Relaxed crystal structures

YIn2(BO3)3 (P-3c1), relaxed in r2SCAN:
{"group": "P-3c1", "cell": {"a": 4.88, "c": 15.918}, "sites": [["Y", "2b", 0, 0, 0], ["In", "4d", "1/3", "2/3", 0.1698], ["B", "2a", 0, 0, 0.25], ["B", "4d", "1/3", "2/3", 0.9102], ["O", "6f", 0.2822, 0, 0.25], ["O", "12g", 0.3904, 0.3441, 0.0879]]}

MgInAlO4 (P4122), relaxed in r2SCAN:
{"group": "P4_122", "cell": {"a": 6.009, "c": 8.362}, "sites": [["Mg", "4a", 0, 0.254, 0], ["Al", "4b", 0.5, 0.2534, 0], ["In", "4c", 0.2501, 0.2501, 0.375], ["O", "8d", 0.9606, 0.2667, 0.2473], ["O", "8d", 0.5241, 0.2669, 0.2286]]}

LaIn3(BO3)4 (R32), relaxed in r2SCAN:
{"group": "R32", "cell": {"a": 9.934, "c": 8.118}, "sites": [["La", "3a", 0, 0, 0], ["In", "9d", 0.5437, 0, 0], ["B", "3b", 0, 0, 0.5], ["B", "9e", 0.453, 0, 0.5], ["O", "9e", 0.8615, 0, 0.5], ["O", "9e", 0.5918, 0, 0.5], ["O", "18f", 0.4591, 0.1405, 0.5121]]}

ScIn2(BO3)3 (C2/c), relaxed in r2SCAN:
{"group": "C2/c", "cell": {"a": 10.657, "b": 4.814, "c": 12.25, "beta": 99.71}, "sites": [["Sc", "4a", 0, 0, 0], ["In", "8f", 0.333, 0.0021, 0.165], ["B", "4e", 0, 0.0011, 0.25], ["B", "8f", 0.3339, -0.0005, 0.9167], ["O", "4e", 0, 0.287, 0.25], ["O", "8f", 0.0456, 0.8607, 0.3465], ["O", "8f", 0.3362, 0.2851, 0.9196], ["O", "8f", 0.3816, 0.8497, 0.0103], ["O", "8f", 0.2842, 0.861, 0.821]]}

InAl(BO3)2 (R-3), relaxed in r2SCAN:
{"group": "R-3", "cell": {"a": 4.645, "c": 14.633}, "sites": [["In", "3a", 0, 0, 0], ["Al", "3b", 0, 0, 0.5], ["B", "6c", 0, 0, 0.242], ["O", "18f", 0.2795, 0.9694, 0.2436]]}

In5Al3(BO3)8 (R-3), relaxed in r2SCAN:
{"group": "R-3", "cell": {"a": 9.384, "c": 14.897}, "sites": [["In", "3a", 0, 0, 0], ["In", "9e", 0.5, 0, 0], ["In", "3b", 0, 0, 0.5], ["Al", "9d", 0.5, 0, 0.5], ["B", "6c", 0, 0, 0.2405], ["B", "18f", 0.5052, 0.0087, 0.2451], ["O", "18f", 0.8606, 0.0147, 0.2422], ["O", "18f", 0.362, 0.015, 0.2413], ["O", "18f", 0.8536, 0.5121, 0.2438], ["O", "18f", 0.3635, 0.5055, 0.2536]]}

InTaO4 (P2/c), relaxed in r2SCAN:
{"group": "P2/c", "cell": {"a": 4.842, "b": 5.803, "c": 5.172, "beta": 91.32}, "sites": [["In", "2f", 0.5, 0.6766, 0.25], ["Ta", "2e", 0, 0.1725, 0.25], ["O", "4g", 0.2144, 0.1031, 0.9364], ["O", "4g", 0.2597, 0.3796, 0.4007]]}

In2Si2O7 (C2/m), relaxed in r2SCAN:
{"group": "C2/m", "cell": {"a": 6.651, "b": 8.633, "c": 4.711, "beta": 102.84}, "sites": [["In", "4g", 0, 0.3078, 0], ["Si", "4i", 0.2201, 0, 0.4101], ["O", "2c", 0, 0, 0.5], ["O", "4i", 0.3897, 0, 0.7171], ["O", "8j", 0.2349, 0.1558, 0.2187]]}

LaInO3 (Pnma), relaxed in r2SCAN:
{"group": "Pnma", "cell": {"a": 5.949, "b": 8.249, "c": 5.733}, "sites": [["La", "4c", 0.0532, 0.25, 0.9846], ["In", "4b", 0, 0, 0.5], ["O", "4c", 0.4548, 0.25, 0.1132], ["O", "8d", 0.3018, 0.0599, 0.6958]]}
